Relaxed structures: Fm-3m Au(100) on Pnma BaCeO3(010)

5 cells of Au(100) on 1 of BaCeO3(010), with [031] along [100]; the film is strained by −4.1% and −4.5% in the plane and +6.4% along its normal. The learned potential PET-MAD placed the film on the substrate, for up to three pairs of terminations. DFT then relaxed up to 6 Å on each side of the interface, with the rest of the substrate held and the rest of the film rigid, and the same atoms of each slab alone.

The interface (Au30Ba10Ce10O30), relaxed in r2SCAN+rVV10:
80
Lattice="6.2092 0 0 0 6.2326 0 0 0 48" pbc="T T F"
O 3.321 3.578 7.224
O 0.221 5.765 7.224
Ba 5.971 3.268 7.265
Ba 2.868 6.078 7.267
O 4.304 1.198 8.977
O 1.199 1.917 8.979
Ce 6.197 0.03 9.321
Ce 3.092 3.086 9.321
O 5.048 4.304 9.583
O 1.945 5.045 9.585
O 6.076 0.482 11.543
O 2.976 2.635 11.544
Ba 0.153 3.139 11.575
Ba 3.259 6.213 11.577
O 4.842 4.493 13.381
O 1.737 4.856 13.381
Ce 0 0 13.754
Ce 3.105 3.116 13.754
O 4.472 1.377 14.127
O 1.368 1.74 14.127
Ba 2.965 0.041 15.945
Ba 6.07 3.075 15.945
O 3.206 3.612 15.945
O 0.101 5.737 15.945
O 4.472 1.377 17.763
O 1.368 1.74 17.763
Ce 0 0 18.136
Ce 3.105 3.116 18.136
O 4.842 4.493 18.509
O 1.737 4.856 18.509
O 6.108 0.496 20.328
O 3.003 2.62 20.328
Ba 0.14 3.158 20.328
Ba 3.244 6.191 20.328
O 4.842 4.493 22.146
O 1.737 4.856 22.146
Ce 0.017 0.009 22.511
Ce 3.112 3.102 22.513
O 1.353 1.754 22.799
O 4.474 1.37 22.892
Ba 0.003 3.104 24.745
O 2.914 3.537 24.738
O 0.19 5.788 24.746
Ba 3.04 0 24.757
O 4.659 1.585 26.356
O 1.549 1.529 26.459
O 4.554 4.752 26.78
Ce 6.157 0.02 26.855
Ce 3.103 3.087 26.857
O 1.454 4.586 27.305
Au 1.432 4.423 29.52
Au 3.968 5.662 29.638
Au 5.143 3.161 29.678
Au 0.2 0.733 29.843
Au 2.701 1.877 29.776
Au 3.308 3.82 31.838
Au 2.071 0.029 31.896
Au 4.552 1.304 31.943
Au 0.851 2.589 31.9
Au 5.807 5.026 31.859
Au 0.22 0.685 34.073
Au 2.7 1.925 34.076
Au 5.177 3.18 34.065
Au 1.46 4.421 34.083
Au 3.949 5.657 34.069
Au 2.081 0.055 36.26
Au 4.565 1.301 36.26
Au 0.839 2.548 36.26
Au 3.323 3.794 36.26
Au 5.807 5.041 36.26
Au 0.213 0.671 38.461
Au 2.697 1.918 38.461
Au 5.18 3.164 38.461
Au 1.455 4.411 38.461
Au 3.939 5.657 38.461
Au 2.076 0.049 40.669
Au 4.56 1.295 40.669
Au 0.834 2.542 40.669
Au 3.318 3.788 40.669
Au 5.802 5.035 40.669

The strained slab of Fm-3m Au(100) alone (Au30), relaxed in r2SCAN+rVV10:
30
Lattice="6.2092 0 0 0 6.2326 0 0 0 24" pbc="T T F"
Au 0.237 0.653 6.532
Au 2.721 1.9 6.532
Au 5.205 3.146 6.531
Au 1.479 4.393 6.531
Au 3.963 5.639 6.531
Au 2.099 0.032 8.716
Au 4.583 1.278 8.717
Au 0.858 2.525 8.716
Au 3.341 3.771 8.714
Au 5.825 5.018 8.716
Au 0.236 0.655 10.899
Au 2.72 1.902 10.899
Au 5.204 3.149 10.899
Au 1.478 4.395 10.899
Au 3.962 5.641 10.899
Au 2.1 0.032 13.09
Au 4.583 1.278 13.09
Au 0.858 2.525 13.09
Au 3.341 3.771 13.09
Au 5.825 5.018 13.09
Au 0.232 0.648 15.291
Au 2.715 1.894 15.291
Au 5.199 3.141 15.291
Au 1.473 4.387 15.291
Au 3.957 5.634 15.291
Au 2.095 0.025 17.499
Au 4.578 1.272 17.499
Au 0.853 2.518 17.499
Au 3.337 3.765 17.499
Au 5.82 5.011 17.499
